Relaxed structures: Pnma PtGe(001) on Cmcm ScGe2(010)

2 cells of PtGe(001) on 3 of ScGe2(010), with [010] along [001]; the film is strained by +1.7% and +0.8% in the plane and −1.5% along its normal. The learned potential PET-MAD placed the film on the substrate, for up to three pairs of terminations. DFT then relaxed up to 6 Å on each side of the interface, with the rest of the substrate held and the rest of the film rigid, and the same atoms of each slab alone.

The interface (40 Ge, 16 Pt and 12 Sc atoms), relaxed in r2SCAN+rVV10:
68
Lattice="3.7774 0 0 0 11.6043 0 0 0 38.4" pbc="T T F"
Ge 2.838 0.009 6.579
Ge 0.943 1.933 6.572
Ge 2.838 3.877 6.579
Ge 0.943 5.801 6.572
Ge 2.838 7.745 6.579
Ge 0.943 9.669 6.572
Sc 2.832 1.933 8.848
Sc 2.832 5.801 8.848
Sc 2.832 9.669 8.848
Ge 0.945 0 9.434
Ge 0.945 3.868 9.434
Ge 0.945 7.736 9.434
Ge 2.833 0 11.15
Ge 2.833 3.868 11.15
Ge 2.833 7.736 11.15
Sc 0.944 1.934 11.84
Sc 0.944 5.802 11.84
Sc 0.944 9.67 11.84
Ge 0.944 0 14.025
Ge 0.944 3.868 14.025
Ge 0.944 7.736 14.025
Ge 2.833 1.934 14.065
Ge 2.833 5.802 14.065
Ge 2.833 9.67 14.065
Sc 2.833 3.852 16.236
Sc 2.833 11.552 16.245
Sc 2.833 7.799 16.273
Ge 0.944 1.885 16.823
Ge 0.944 5.824 16.811
Ge 0.944 9.676 17.096
Ge 2.833 1.865 18.536
Ge 2.833 5.766 18.533
Ge 2.833 9.693 18.834
Sc 0.944 3.866 19.137
Sc 0.945 7.655 19.229
Sc 0.944 11.596 19.497
Ge 2.835 2.213 21.064
Ge 2.834 7.966 21.138
Pt 0.946 9.627 21.691
Pt 0.947 3.911 21.804
Pt 0.946 0.943 22.228
Pt 0.945 6.806 22.35
Ge 2.835 10.82 22.833
Ge 2.835 5.079 22.897
Ge 0.947 2.707 24.08
Ge 0.947 8.612 24.077
Pt 2.834 0.966 24.625
Pt 2.834 6.82 24.665
Pt 2.837 3.872 25.317
Pt 2.836 9.702 25.353
Ge 0.946 5.694 25.928
Ge 0.946 11.497 25.938
Ge 2.834 2.085 27.038
Ge 2.834 7.887 27.038
Pt 0.949 3.887 27.665
Pt 0.949 9.689 27.665
Pt 0.942 0.995 28.319
Pt 0.942 6.797 28.319
Ge 2.836 5.035 28.911
Ge 2.836 10.837 28.911
Ge 0.943 2.756 30.117
Ge 0.943 8.558 30.117
Pt 2.828 1.02 30.675
Pt 2.828 6.822 30.675
Pt 2.829 3.988 31.169
Pt 2.829 9.79 31.169
Ge 0.945 5.647 31.872
Ge 0.945 11.449 31.872

The strained slab of Pnma PtGe(001) alone (16 Ge and 16 Pt atoms), relaxed in r2SCAN+rVV10:
32
Lattice="3.7774 0 0 0 11.6043 0 0 0 24" pbc="T T F"
Ge 2.837 2.09 6.459
Ge 2.837 7.892 6.459
Pt 0.949 3.803 7.409
Pt 0.949 9.605 7.408
Pt 0.948 1.007 7.752
Pt 0.947 6.81 7.752
Ge 2.837 5.071 8.297
Ge 2.837 10.873 8.297
Ge 0.949 2.688 9.6
Ge 0.949 8.49 9.6
Pt 2.837 0.945 10.15
Pt 2.837 6.747 10.15
Pt 2.839 3.826 10.85
Pt 2.839 9.629 10.85
Ge 0.948 5.633 11.427
Ge 0.949 11.435 11.427
Ge 2.837 2.035 12.546
Ge 2.837 7.837 12.546
Pt 0.951 3.837 13.173
Pt 0.951 9.639 13.173
Pt 0.945 0.945 13.827
Pt 0.945 6.747 13.827
Ge 2.839 4.984 14.419
Ge 2.839 10.787 14.419
Ge 0.946 2.705 15.624
Ge 0.946 8.508 15.624
Pt 2.83 0.97 16.183
Pt 2.83 6.772 16.183
Pt 2.832 3.938 16.677
Pt 2.832 9.74 16.677
Ge 0.948 5.597 17.38
Ge 0.948 11.399 17.38

The interface (40 Ge, 16 Pt and 12 Sc atoms), relaxed in r2SCAN+rVV10:
68
Lattice="3.7774 0 0 0 11.6043 0 0 0 38.4" pbc="T T F"
Sc 2.828 0.001 6.604
Sc 2.828 3.869 6.604
Sc 2.828 7.737 6.604
Ge 0.939 1.934 6.823
Ge 0.939 5.802 6.823
Ge 0.939 9.67 6.823
Ge 2.831 1.93 8.656
Ge 2.831 5.799 8.656
Ge 2.831 9.667 8.656
Sc 0.942 3.862 9.389
Sc 0.942 7.731 9.389
Sc 0.942 11.599 9.389
Ge 0.944 1.934 11.541
Ge 0.944 5.802 11.541
Ge 0.944 9.67 11.541
Ge 2.833 0 11.581
Ge 2.833 3.868 11.581
Ge 2.833 7.736 11.581
Sc 2.833 1.934 13.766
Sc 2.833 5.802 13.766
Sc 2.833 9.67 13.766
Ge 0.944 0 14.456
Ge 0.944 3.868 14.456
Ge 0.944 7.736 14.456
Ge 2.833 3.828 16.143
Ge 2.843 7.733 16.129
Ge 2.833 11.601 16.128
Sc 0.959 9.684 16.848
Sc 0.933 1.861 16.929
Sc 0.964 5.807 16.894
Ge 0.985 3.829 18.753
Ge 0.941 7.722 18.92
Ge 2.874 9.712 18.958
Ge 0.936 11.579 19.172
Ge 2.878 5.8 19.274
Ge 2.863 1.854 19.511
Ge 1.193 8.736 21.137
Ge 1.091 3.783 21.151
Pt 3.559 10.739 21.291
Pt 2.98 5.355 21.788
Pt 2.964 2.343 22.108
Pt 3.022 8.125 22.604
Ge 1.216 0.61 22.692
Ge 1.11 6.39 23.034
Ge 3.131 10.137 23.934
Ge 3.042 4.138 24.017
Pt 1.107 2.344 24.542
Pt 1.11 8.204 24.755
Pt 1.245 11.109 25.273
Pt 1.172 5.231 25.355
Ge 3.044 1.276 25.896
Ge 3.018 7.088 25.947
Ge 1.189 3.47 27.025
Ge 1.189 9.272 27.025
Pt 3.08 5.272 27.652
Pt 3.08 11.074 27.652
Pt 3.074 2.381 28.306
Pt 3.074 8.183 28.306
Ge 1.19 0.618 28.898
Ge 1.19 6.42 28.898
Ge 3.075 4.141 30.103
Ge 3.075 9.943 30.103
Pt 1.182 2.406 30.662
Pt 1.182 8.208 30.662
Pt 1.184 5.373 31.156
Pt 1.184 11.176 31.156
Ge 3.077 1.23 31.859
Ge 3.077 7.033 31.859
